Relaxed structures from a DFT study of gaseous AlMe(OH2); name: aqua(methyl)aluminium

They can include metastable forms and fragments. An ion may have rearranged or come apart. Learned potentials proposed many of the starting structures.

The neutral form of AlMe(OH2) (1 Al, 1 C, 5 H and 1 O atoms, singlet), relaxed in ωB97X-D3(BJ):
8
pbc="F F F"
Al 0.841 1.237 0.476
C 0.346 0.167 -1.154
H -0.743 0.16 -1.312
H 0.669 -0.881 -1.07
H 0.792 0.566 -2.071
O -0.31 -0.296 1.573
H -0.65 -0.101 2.453
H -0.944 -0.853 1.106

The cation of AlMe(OH2) (1 Al, 1 C, 5 H and 1 O atoms, charge +1, doublet), relaxed in ωB97X-D3(BJ):
8
pbc="F F F"
Al 0.761 0.805 0.54
C 0.484 0.098 -1.245
H -0.532 0.331 -1.579
H 0.619 -0.989 -1.235
H 1.193 0.532 -1.952
O -0.582 -0.085 1.62
H -0.723 0.041 2.57
H -1.221 -0.732 1.281

The anion of AlMe(OH2) (1 Al, 1 C, 5 H and 1 O atoms, charge -1, doublet), relaxed in ωB97X-D3(BJ):
8
pbc="F F F"
Al 0.003 0.036 -0.028
C -1.282 0.888 1.312
H -1.445 0.147 2.112
H -2.267 1.125 0.891
H -0.883 1.791 1.792
O 2.219 -1.512 -2.295
H 2.403 -0.959 -1.522
H 1.251 -1.516 -2.261
